Relaxed structures from a DFT study of an O vacancy near the interface of orthorhombic Hf0.5Zr0.5O2(100) on amorphous SiO2

They can include metastable forms and reference structures, such as a clean host or a free molecule. Learned potentials proposed many of the starting structures, and made any amorphous part.

A reaction's end (H2Hf25O173Si37Zr25, charge +2), relaxed in HSE06:
262
Lattice="11.3069 0 0 0.0483 11.343 0 0 0 25.8547" pbc="T T T"
O 9.687 7.965 0.002
O 2.873 5.995 0.129
O 11.197 10.251 0.053
O 6.745 1.054 0.168
O 4.956 7.65 0.224
O 9.311 1.869 0.28
O 0.343 6.764 0.305
O 7.269 8.841 0.26
O 4.898 4.12 0.412
O 2.449 10.914 0.376
Zr 2.421 1.82 0.943
Zr 9.117 4.103 0.936
Hf 1.095 4.958 0.925
Hf 3.554 9.272 1.018
Zr 11.289 8.577 1.181
Zr 4.64 5.838 1.263
Zr 6.829 10.684 1.27
Hf 10.462 0.589 1.431
Hf 5.923 2.767 1.352
Hf 8.225 7.382 1.387
O 4.244 1.61 1.798
O 8.789 10.737 1.758
O 10.91 3.712 1.856
O 6.58 6.193 1.87
O 1.855 8.452 1.883
O 7.691 3.319 2.429
O 2.02 3.396 2.45
O 5.318 10.096 2.408
O 0.921 1.088 2.481
O 9.902 7.921 2.55
O 3.21 5.582 2.64
O 8.882 5.6 2.595
O 4.155 7.917 2.648
O 6.486 1.019 2.743
O 11.031 10.218 2.69
O 0.706 6.153 2.943
O 5.297 4.022 3.015
O 7.485 8.678 2.962
O 9.797 1.622 3.115
O 3.008 10.755 3.061
Zr 4.593 0.508 3.601
Zr 0.26 2.842 3.603
Zr 7.049 5.106 3.631
Zr 2.417 7.322 3.586
Zr 9.259 9.688 3.697
Hf 5.643 8.591 3.939
Hf 7.957 1.802 4.005
Hf 3.428 4.073 3.995
Hf 10.3 6.295 4.001
Hf 1.249 10.884 3.98
O 3.506 1.985 4.494
O 10.355 4.239 4.545
O 5.84 6.533 4.483
O 1.262 8.796 4.509
O 8.104 11.097 4.531
O 9.58 8.088 5.045
O 5.066 10.339 5.024
O 0.514 1.288 5.08
O 7.316 3.549 5.06
O 2.76 5.811 5.107
O 1.679 3.553 5.232
O 8.471 5.818 5.229
O 6.192 1.286 5.331
O 3.956 8.076 5.261
O 10.71 10.383 5.271
O 4.701 4.263 5.71
O 0.177 6.527 5.728
O 6.976 8.823 5.661
O 2.458 11.092 5.743
O 9.181 2.016 5.778
Zr 4.577 6.338 6.247
Zr 0.085 8.631 6.237
Zr 2.316 1.803 6.27
Zr 9.125 4.074 6.274
Zr 6.857 10.876 6.256
Hf 10.385 0.623 6.611
Hf 5.881 2.877 6.621
Hf 1.365 5.136 6.638
Hf 8.113 7.423 6.557
Hf 3.641 9.672 6.589
O 6.422 6.257 7.134
O 1.926 8.526 7.119
O 4.139 1.777 7.204
O 10.937 3.99 7.231
O 8.684 10.855 7.179
O 9.882 7.977 7.628
O 5.391 10.239 7.63
O 0.829 1.149 7.71
O 7.642 3.44 7.72
O 3.152 5.649 7.67
O 11.073 10.223 7.819
O 1.992 3.388 7.902
O 8.782 5.692 7.857
O 4.262 7.985 7.882
O 6.533 1.155 7.963
O 7.505 8.579 8.319
O 5.302 3.964 8.406
O 0.762 6.291 8.365
O 3.042 10.814 8.376
O 9.776 1.775 8.48
Zr 2.486 7.472 8.847
Zr 9.239 9.725 8.821
Zr 4.74 0.602 8.904
Zr 0.19 2.86 8.941
Zr 6.952 5.242 8.898
Hf 3.484 4.022 9.233
Hf 10.189 6.465 9.157
Hf 1.213 10.886 9.208
Hf 7.893 1.962 9.307
Hf 5.699 8.679 9.278
O 5.676 6.591 9.728
O 1.252 8.839 9.673
O 3.55 1.929 9.958
O 10.531 4.441 9.966
O 8.328 11.306 9.991
O 2.752 5.795 10.178
O 9.553 8.174 10.209
O 5.149 10.444 10.214
O 10.69 10.378 10.308
O 0.539 1.247 10.395
O 7.336 3.727 10.405
O 8.446 5.964 10.415
O 1.692 3.48 10.502
O 6.195 1.458 10.603
O 3.861 8.158 10.614
O 4.622 4.273 11.037
O 11.316 6.674 11.002
O 6.968 8.942 10.951
O 9.168 2.269 11.185
O 2.355 10.921 11.157
Hf 1.178 5.186 11.427
Zr 0.074 8.726 11.419
Hf 9.753 0.388 11.514
Zr 2.305 1.609 11.511
Zr 9.073 4.317 11.534
Zr 4.421 6.349 11.461
Zr 6.641 10.951 11.667
Hf 8.187 7.585 11.847
Hf 5.99 3.05 12.072
O 6.357 6.313 12.164
O 1.702 8.4 12.35
Hf 3.326 9.481 12.33
O 10.994 4.115 12.529
O 8.35 11.037 12.57
O 2.492 5.949 12.774
O 9.811 8.397 12.831
O 10.856 10.617 12.932
O 3.571 1.157 12.976
O 8.827 5.857 13.008
O 6.135 1.276 13.124
O 5.114 10.428 13.089
H 0.927 0.585 13.211
O 7.569 3.821 13.2
O 4.542 7.565 13.248
O 1.973 3.37 13.31
O 4.688 3.501 13.528
O 7.206 8.244 13.532
H 1.393 1.069 13.554
Si 6.075 7.142 13.6
Si 4.835 0.556 13.808
Si 0.465 3.833 13.92
Si 10.223 9.509 13.981
Si 7.883 5.153 14.166
O 2.73 9.86 14.214
Si 3.34 3.568 14.348
Si 2.195 6.06 14.417
O 0.734 5.29 14.562
O 6.532 5.957 14.638
O 11.097 2.618 14.665
O 0.211 8.923 14.724
O 3.249 5.024 15.045
O 9.094 9.707 15.112
O 2.251 7.443 15.176
Si 1.767 9.001 15.171
O 4.783 0.714 15.422
O 2.958 2.465 15.462
O 8.798 4.995 15.479
O 0.308 0.348 15.955
Si 11.053 1.845 16.105
Si 4.146 1.878 16.399
O 9.465 7.418 16.401
O 9.498 1.745 16.488
O 5.126 3.166 16.566
Si 9.13 9.003 16.598
O 1.678 9.595 16.688
Si 9.41 5.842 16.752
O 0.564 2.768 17.145
O 10.817 5.139 17.127
Si 0.455 10.56 17.145
O 7.526 3.113 17.422
O 7.714 9.166 17.402
O 10.361 9.749 17.355
Si 6.056 3.597 17.822
O 3.659 1.442 17.879
Si 8.764 2.209 17.852
Si 11.139 3.869 18.094
O 8.586 5.619 18.095
O 6.07 5.171 18.211
O 0.666 0.081 18.49
O 8.271 0.904 18.635
O 9.825 3.112 18.683
Si 7.04 8.939 18.89
Si 7.319 5.845 19.039
O 5.56 2.727 19.082
O 5.431 9.058 19.181
O 0.767 4.306 19.305
O 7.309 7.417 19.313
Si 4.234 1.853 19.366
O 1.308 6.879 19.665
O 0.637 9.374 19.935
O 7.749 9.998 19.877
Si 8.479 0.057 19.991
Si 0.309 10.935 19.985
O 4.653 0.517 20.137
O 10.067 11.13 20.266
O 3.293 2.674 20.409
O 7.48 5.088 20.448
Si 1.203 5.423 20.361
Si 1.55 8.222 20.538
O 3.093 8.692 20.461
Si 4.694 8.786 20.621
O 2.66 5.112 20.947
O 1.04 0.395 21.129
O 7.963 0.95 21.205
O 5.1 4.35 21.245
Si 3.584 3.912 21.45
O 5.226 7.442 21.355
O 0.195 5.508 21.632
Si 4.688 0.156 21.72
Si 6.603 4.625 21.722
O 5.078 9.934 21.701
O 0.977 7.963 22.038
O 7.246 3.272 22.296
O 3.28 0.404 22.416
Si 7.242 1.673 22.416
O 5.753 1.065 22.523
Si 1.705 0.623 22.567
Si 0.429 6.626 22.789
O 6.518 5.774 22.861
Si 5.487 7.023 22.894
O 3.362 3.663 23.042
O 1.396 2.097 23.164
O 4.108 6.688 23.654
O 10.389 6.734 23.672
O 1.226 10.899 23.682
O 8.084 1.376 23.776
O 1.612 6.255 23.813
O 6.19 8.223 23.751
Si 2.502 2.829 24.13
Si 2.828 6.941 24.636
O 3.309 1.732 24.986
O 2.67 8.464 25.162
Si 5.895 8.675 25.247
Si 7.935 1.886 25.273
Si 10.193 6.423 25.261
Si 1.14 11.084 25.264
O 1.862 3.559 25.493
O 10.684 4.778 25.53
O 7.449 3.386 25.649
O 5.221 10.096 25.644
O 0.594 1.203 25.804
O 8.649 5.878 25.832
